Relaxed structures from a DFT study of CH4 adsorbed on hydroxylated wurtzite ZnO(10-10), with 3.0 terminal OH, 3.0 bridging OH and 3.0 H2O per nm²

They can include metastable forms and reference structures, such as a clean host or a free molecule. Learned potentials proposed many of the starting structures, and made any amorphous part.

A slab (CH36O80Zn64), relaxed in r2SCAN+rVV10 with the first 88 atoms held:
181
Lattice="12.9027 0 0 0 10.3924 0 0 0 31" pbc="T T F"
H 1.854 4.167 5.003
H 8.318 4.17 5.008
H 1.847 9.373 5
H 8.319 9.37 5.009
H 6.069 4.037 5.57
H 12.515 4.037 5.569
H 6.075 9.238 5.571
H 12.517 9.236 5.568
O 1.286 4.003 5.761
O 5.088 4.026 5.765
O 7.744 4.007 5.762
O 11.533 4.026 5.764
O 1.282 9.206 5.76
O 5.092 9.226 5.764
O 7.747 9.205 5.763
O 11.533 9.224 5.76
H 4.942 3.122 6.176
H 11.389 3.121 6.174
H 4.946 8.321 6.171
H 11.388 8.32 6.169
H 1.544 2.453 6.562
H 7.999 2.456 6.565
H 1.546 7.647 6.561
H 8.002 7.651 6.565
O 4.84 1.925 7.349
O 11.291 1.925 7.347
Zn 1.596 5.087 7.326
Zn 8.048 5.091 7.327
O 4.841 7.121 7.347
O 11.292 7.121 7.347
Zn 1.595 10.286 7.326
Zn 8.048 10.287 7.33
Zn 4.858 0.016 7.388
Zn 11.307 0.016 7.384
O 1.598 1.899 7.387
O 8.049 1.902 7.389
Zn 4.857 5.213 7.388
Zn 11.308 5.212 7.388
O 1.599 7.095 7.386
O 8.051 7.097 7.39
Zn 3.285 2.573 8.286
Zn 6.37 2.577 8.334
Zn 9.738 2.574 8.288
Zn 12.822 2.575 8.333
O 3.223 4.545 8.29
O 9.675 4.546 8.292
Zn 3.287 7.769 8.285
Zn 6.372 7.772 8.333
Zn 9.739 7.77 8.288
Zn 12.823 7.772 8.332
O 3.223 9.742 8.289
O 9.676 9.742 8.292
O 0.008 4.541 8.365
O 6.46 4.542 8.366
O 0.007 9.737 8.365
O 6.46 9.737 8.367
O 3.217 1.942 10.145
O 9.669 1.943 10.146
O 3.217 7.139 10.144
O 9.669 7.139 10.147
O 0 1.941 10.18
O 6.451 1.942 10.181
Zn 0.002 5.164 10.217
Zn 3.221 5.161 10.169
Zn 6.453 5.164 10.218
Zn 9.673 5.161 10.171
O 0 7.138 10.18
O 6.451 7.138 10.181
Zn 0.001 10.359 10.217
Zn 3.221 10.357 10.169
Zn 6.452 10.36 10.218
Zn 9.673 10.357 10.171
Zn 1.617 2.58 11.08
Zn 4.825 2.575 11.082
Zn 8.068 2.58 11.08
Zn 11.278 2.576 11.082
O 1.624 4.546 11.136
O 4.824 4.545 11.131
O 8.075 4.546 11.136
O 11.277 4.545 11.132
Zn 1.617 7.777 11.079
Zn 4.826 7.771 11.081
Zn 8.068 7.777 11.08
Zn 11.279 7.772 11.082
O 1.623 9.742 11.136
O 4.824 9.74 11.131
O 8.075 9.743 11.136
O 11.276 9.74 11.132
O 1.597 1.963 12.952
O 4.841 1.96 12.956
O 8.049 1.963 12.952
O 11.294 1.96 12.957
Zn 1.607 5.191 12.989
Zn 4.839 5.183 12.984
Zn 8.059 5.191 12.989
Zn 11.293 5.184 12.985
O 1.596 7.159 12.952
O 4.841 7.156 12.955
O 8.049 7.159 12.952
O 11.294 7.156 12.957
Zn 1.607 10.386 12.989
Zn 4.841 10.38 12.983
Zn 8.059 10.387 12.989
Zn 11.292 10.38 12.984
Zn 3.216 2.584 13.876
Zn 6.448 2.58 13.914
Zn 9.668 2.583 13.875
Zn 12.9 2.581 13.917
O 0.002 4.558 13.929
O 3.22 4.556 13.903
O 6.452 4.558 13.926
O 9.672 4.556 13.902
Zn 3.216 7.779 13.875
Zn 6.448 7.777 13.914
Zn 9.669 7.78 13.875
Zn 12.9 7.776 13.918
O 0.001 9.754 13.928
O 3.222 9.752 13.9
O 6.453 9.754 13.927
O 9.672 9.752 13.903
O 3.209 1.961 15.723
O 9.66 1.959 15.723
Zn 9.749 5.192 15.747
O 3.209 7.155 15.722
O 9.66 7.157 15.724
Zn 3.302 10.388 15.745
Zn 9.751 10.387 15.748
O 6.445 1.964 15.791
O 12.896 1.964 15.794
Zn 3.298 5.191 15.75
Zn 6.381 5.188 15.785
Zn 12.835 5.189 15.789
O 6.445 7.161 15.79
O 12.897 7.162 15.797
Zn 6.383 10.384 15.786
Zn 12.834 10.383 15.787
Zn 4.813 2.633 16.699
Zn 11.264 2.634 16.698
O 1.618 4.513 16.694
O 4.832 4.541 16.733
O 8.069 4.515 16.69
O 11.282 4.542 16.732
Zn 4.813 7.829 16.698
Zn 11.263 7.826 16.703
O 1.622 9.711 16.683
O 4.832 9.738 16.733
O 8.07 9.711 16.692
O 11.282 9.737 16.734
Zn 1.619 2.507 16.762
Zn 8.07 2.509 16.757
Zn 1.622 7.706 16.764
Zn 8.069 7.704 16.758
H 1.669 5.069 17.518
H 8.117 5.071 17.513
H 1.673 10.264 17.508
H 8.119 10.266 17.515
H 4.731 0.542 17.909
H 11.173 0.551 17.918
H 4.734 5.74 17.911
H 11.172 5.733 17.909
O 1.931 1.418 18.32
O 4.585 1.445 18.321
O 8.376 1.428 18.324
O 11.026 1.454 18.325
O 1.935 6.615 18.322
O 4.586 6.644 18.321
O 8.371 6.62 18.323
O 11.025 6.636 18.322
H 3.603 1.456 18.516
H 10.042 1.466 18.514
H 10.042 6.648 18.513
H 3.602 6.652 18.511
H 12.699 9.316 18.861
H 1.348 1.556 19.071
H 7.802 1.59 19.076
H 1.373 6.804 19.078
H 7.796 6.782 19.075
C 0.158 9.185 19.881
H 1.247 9.166 19.89
H 12.664 8.254 20.282
H 12.707 10.016 20.488

A slab (CH36O80Zn64), relaxed in r2SCAN+rVV10 with the first 88 atoms held:
181
Lattice="12.9027 0 0 0 10.3924 0 0 0 31" pbc="T T F"
H 1.854 4.167 5.003
H 8.318 4.17 5.008
H 1.847 9.373 5
H 8.319 9.37 5.009
H 6.069 4.037 5.57
H 12.515 4.037 5.569
H 6.075 9.238 5.571
H 12.517 9.236 5.568
O 1.286 4.003 5.761
O 5.088 4.026 5.765
O 7.744 4.007 5.762
O 11.533 4.026 5.764
O 1.282 9.206 5.76
O 5.092 9.226 5.764
O 7.747 9.205 5.763
O 11.533 9.224 5.76
H 4.942 3.122 6.176
H 11.389 3.121 6.174
H 4.946 8.321 6.171
H 11.388 8.32 6.169
H 1.544 2.453 6.562
H 7.999 2.456 6.565
H 1.546 7.647 6.561
H 8.002 7.651 6.565
O 4.84 1.925 7.349
O 11.291 1.925 7.347
Zn 1.596 5.087 7.326
Zn 8.048 5.091 7.327
O 4.841 7.121 7.347
O 11.292 7.121 7.347
Zn 1.595 10.286 7.326
Zn 8.048 10.287 7.33
Zn 4.858 0.016 7.388
Zn 11.307 0.016 7.384
O 1.598 1.899 7.387
O 8.049 1.902 7.389
Zn 4.857 5.213 7.388
Zn 11.308 5.212 7.388
O 1.599 7.095 7.386
O 8.051 7.097 7.39
Zn 3.285 2.573 8.286
Zn 6.37 2.577 8.334
Zn 9.738 2.574 8.288
Zn 12.822 2.575 8.333
O 3.223 4.545 8.29
O 9.675 4.546 8.292
Zn 3.287 7.769 8.285
Zn 6.372 7.772 8.333
Zn 9.739 7.77 8.288
Zn 12.823 7.772 8.332
O 3.223 9.742 8.289
O 9.676 9.742 8.292
O 0.008 4.541 8.365
O 6.46 4.542 8.366
O 0.007 9.737 8.365
O 6.46 9.737 8.367
O 3.217 1.942 10.145
O 9.669 1.943 10.146
O 3.217 7.139 10.144
O 9.669 7.139 10.147
O 0 1.941 10.18
O 6.451 1.942 10.181
Zn 0.002 5.164 10.217
Zn 3.221 5.161 10.169
Zn 6.453 5.164 10.218
Zn 9.673 5.161 10.171
O 0 7.138 10.18
O 6.451 7.138 10.181
Zn 0.001 10.359 10.217
Zn 3.221 10.357 10.169
Zn 6.452 10.36 10.218
Zn 9.673 10.357 10.171
Zn 1.617 2.58 11.08
Zn 4.825 2.575 11.082
Zn 8.068 2.58 11.08
Zn 11.278 2.576 11.082
O 1.624 4.546 11.136
O 4.824 4.545 11.131
O 8.075 4.546 11.136
O 11.277 4.545 11.132
Zn 1.617 7.777 11.079
Zn 4.826 7.771 11.081
Zn 8.068 7.777 11.08
Zn 11.279 7.772 11.082
O 1.623 9.742 11.136
O 4.824 9.74 11.131
O 8.075 9.743 11.136
O 11.276 9.74 11.132
O 1.598 1.963 12.952
O 4.843 1.959 12.957
O 8.048 1.963 12.953
O 11.294 1.959 12.956
Zn 1.608 5.191 12.989
Zn 4.841 5.184 12.983
Zn 8.059 5.19 12.989
Zn 11.293 5.184 12.984
O 1.598 7.159 12.951
O 4.843 7.156 12.956
O 8.049 7.159 12.953
O 11.294 7.156 12.956
Zn 1.608 10.387 12.989
Zn 4.841 10.379 12.984
Zn 8.059 10.387 12.989
Zn 11.292 10.38 12.984
Zn 3.218 2.583 13.876
Zn 6.449 2.58 13.918
Zn 9.668 2.583 13.876
Zn 12.9 2.58 13.914
O 0.003 4.558 13.927
O 3.222 4.556 13.903
O 6.453 4.558 13.927
O 9.674 4.556 13.9
Zn 3.217 7.779 13.875
Zn 6.449 7.777 13.916
Zn 9.668 7.78 13.875
Zn 12.9 7.777 13.915
O 0.002 9.754 13.927
O 3.221 9.752 13.902
O 6.453 9.755 13.929
O 9.672 9.752 13.903
O 3.21 1.96 15.724
O 9.662 1.959 15.723
Zn 3.3 5.19 15.748
Zn 9.754 5.192 15.745
O 3.21 7.155 15.723
O 9.662 7.157 15.723
Zn 3.299 10.387 15.747
O 6.447 1.966 15.796
O 12.897 1.964 15.791
Zn 6.384 5.187 15.786
Zn 12.835 5.188 15.786
O 6.445 7.16 15.794
O 12.897 7.16 15.792
Zn 6.385 10.385 15.789
Zn 9.75 10.387 15.75
Zn 12.834 10.384 15.785
Zn 4.814 2.629 16.703
Zn 11.265 2.632 16.698
O 1.62 4.515 16.692
O 4.832 4.54 16.734
O 8.075 4.514 16.682
O 11.285 4.542 16.733
Zn 4.814 7.83 16.697
Zn 11.266 7.829 16.699
O 1.619 9.711 16.69
O 4.831 9.738 16.732
O 8.07 9.709 16.694
O 11.284 9.738 16.733
Zn 1.619 2.508 16.758
Zn 8.074 2.509 16.764
Zn 1.62 7.705 16.757
Zn 8.072 7.703 16.761
H 1.669 5.07 17.515
H 8.126 5.067 17.508
H 1.668 10.267 17.514
H 8.121 10.265 17.518
H 4.723 0.537 17.909
H 11.187 0.544 17.911
H 4.724 5.747 17.917
H 11.184 5.739 17.91
O 1.922 1.424 18.323
O 4.575 1.44 18.322
O 8.388 1.419 18.321
O 11.039 1.447 18.321
O 1.927 6.623 18.324
O 4.577 6.65 18.324
O 8.384 6.615 18.32
O 11.038 6.642 18.322
H 3.593 1.452 18.513
H 10.055 1.456 18.511
H 3.593 6.661 18.515
H 10.056 6.652 18.516
H 6.264 4.109 18.864
H 1.347 1.585 19.075
H 7.828 1.609 19.078
H 1.352 6.786 19.077
H 7.801 6.753 19.071
C 6.634 3.986 19.882
H 7.723 3.978 19.883
H 6.248 3.053 20.289
H 6.276 4.817 20.487

A slab (CH36O80Zn64), relaxed in r2SCAN+rVV10 with the first 88 atoms held:
181
Lattice="12.9027 0 0 0 10.3924 0 0 0 31" pbc="T T F"
H 1.854 4.167 5.003
H 8.318 4.17 5.008
H 1.847 9.373 5
H 8.319 9.37 5.009
H 6.069 4.037 5.57
H 12.515 4.037 5.569
H 6.075 9.238 5.571
H 12.517 9.236 5.568
O 1.286 4.003 5.761
O 5.088 4.026 5.765
O 7.744 4.007 5.762
O 11.533 4.026 5.764
O 1.282 9.206 5.76
O 5.092 9.226 5.764
O 7.747 9.205 5.763
O 11.533 9.224 5.76
H 4.942 3.122 6.176
H 11.389 3.121 6.174
H 4.946 8.321 6.171
H 11.388 8.32 6.169
H 1.544 2.453 6.562
H 7.999 2.456 6.565
H 1.546 7.647 6.561
H 8.002 7.651 6.565
O 4.84 1.925 7.349
O 11.291 1.925 7.347
Zn 1.596 5.087 7.326
Zn 8.048 5.091 7.327
O 4.841 7.121 7.347
O 11.292 7.121 7.347
Zn 1.595 10.286 7.326
Zn 8.048 10.287 7.33
Zn 4.858 0.016 7.388
Zn 11.307 0.016 7.384
O 1.598 1.899 7.387
O 8.049 1.902 7.389
Zn 4.857 5.213 7.388
Zn 11.308 5.212 7.388
O 1.599 7.095 7.386
O 8.051 7.097 7.39
Zn 3.285 2.573 8.286
Zn 6.37 2.577 8.334
Zn 9.738 2.574 8.288
Zn 12.822 2.575 8.333
O 3.223 4.545 8.29
O 9.675 4.546 8.292
Zn 3.287 7.769 8.285
Zn 6.372 7.772 8.333
Zn 9.739 7.77 8.288
Zn 12.823 7.772 8.332
O 3.223 9.742 8.289
O 9.676 9.742 8.292
O 0.008 4.541 8.365
O 6.46 4.542 8.366
O 0.007 9.737 8.365
O 6.46 9.737 8.367
O 3.217 1.942 10.145
O 9.669 1.943 10.146
O 3.217 7.139 10.144
O 9.669 7.139 10.147
O 0 1.941 10.18
O 6.451 1.942 10.181
Zn 0.002 5.164 10.217
Zn 3.221 5.161 10.169
Zn 6.453 5.164 10.218
Zn 9.673 5.161 10.171
O 0 7.138 10.18
O 6.451 7.138 10.181
Zn 0.001 10.359 10.217
Zn 3.221 10.357 10.169
Zn 6.452 10.36 10.218
Zn 9.673 10.357 10.171
Zn 1.617 2.58 11.08
Zn 4.825 2.575 11.082
Zn 8.068 2.58 11.08
Zn 11.278 2.576 11.082
O 1.624 4.546 11.136
O 4.824 4.545 11.131
O 8.075 4.546 11.136
O 11.277 4.545 11.132
Zn 1.617 7.777 11.079
Zn 4.826 7.771 11.081
Zn 8.068 7.777 11.08
Zn 11.279 7.772 11.082
O 1.623 9.742 11.136
O 4.824 9.74 11.131
O 8.075 9.743 11.136
O 11.276 9.74 11.132
O 1.597 1.963 12.952
O 4.842 1.959 12.956
O 8.049 1.963 12.952
O 11.294 1.96 12.957
Zn 1.607 5.19 12.989
Zn 4.84 5.183 12.984
Zn 8.059 5.19 12.989
Zn 11.293 5.184 12.985
O 1.597 7.159 12.952
O 4.842 7.155 12.955
O 8.05 7.159 12.952
O 11.295 7.156 12.957
Zn 1.607 10.386 12.989
Zn 4.841 10.38 12.983
Zn 8.059 10.386 12.989
Zn 11.293 10.38 12.984
Zn 3.216 2.584 13.876
Zn 6.448 2.58 13.915
Zn 9.669 2.583 13.875
Zn 12.9 2.58 13.917
O 0.002 4.558 13.929
O 3.221 4.556 13.903
O 6.453 4.558 13.926
O 9.673 4.556 13.902
Zn 3.216 7.779 13.875
Zn 6.448 7.776 13.914
Zn 9.669 7.779 13.875
Zn 12.901 7.776 13.919
O 0.002 9.754 13.928
O 3.222 9.752 13.9
O 6.454 9.754 13.927
O 9.673 9.752 13.903
O 3.21 1.96 15.723
O 9.661 1.958 15.723
Zn 3.299 5.19 15.75
Zn 9.75 5.191 15.747
O 3.21 7.155 15.722
O 9.661 7.156 15.724
Zn 3.303 10.388 15.745
Zn 9.752 10.386 15.748
O 6.445 1.964 15.791
O 12.897 1.963 15.794
Zn 6.382 5.188 15.785
Zn 12.836 5.188 15.789
O 6.446 7.16 15.79
O 12.898 7.161 15.797
Zn 6.383 10.383 15.786
Zn 12.835 10.383 15.786
Zn 4.814 2.632 16.699
Zn 11.265 2.633 16.698
O 1.618 4.513 16.694
O 4.833 4.541 16.733
O 8.069 4.514 16.69
O 11.282 4.542 16.732
Zn 4.814 7.828 16.698
Zn 11.264 7.825 16.703
O 1.623 9.71 16.683
O 4.833 9.737 16.733
O 8.07 9.711 16.692
O 11.283 9.736 16.734
Zn 1.621 2.506 16.762
Zn 8.071 2.508 16.757
Zn 1.623 7.705 16.765
Zn 8.07 7.704 16.758
H 1.67 5.068 17.518
H 8.118 5.07 17.513
H 1.674 10.262 17.509
H 8.12 10.266 17.515
H 4.732 0.542 17.91
H 11.175 0.549 17.917
H 4.736 5.739 17.911
H 11.174 5.732 17.909
O 1.933 1.418 18.321
O 4.586 1.445 18.321
O 8.377 1.427 18.324
O 11.027 1.453 18.324
O 1.937 6.613 18.321
O 4.588 6.643 18.321
O 8.372 6.619 18.323
O 11.025 6.635 18.322
H 3.604 1.456 18.516
H 10.043 1.464 18.515
H 10.043 6.647 18.513
H 3.604 6.651 18.511
H 12.71 9.296 18.863
H 1.35 1.557 19.072
H 7.802 1.589 19.076
H 1.376 6.803 19.078
H 7.797 6.781 19.075
C 0.179 9.172 19.88
H 1.269 9.166 19.88
H 12.699 8.238 20.287
H 12.724 10.001 20.488
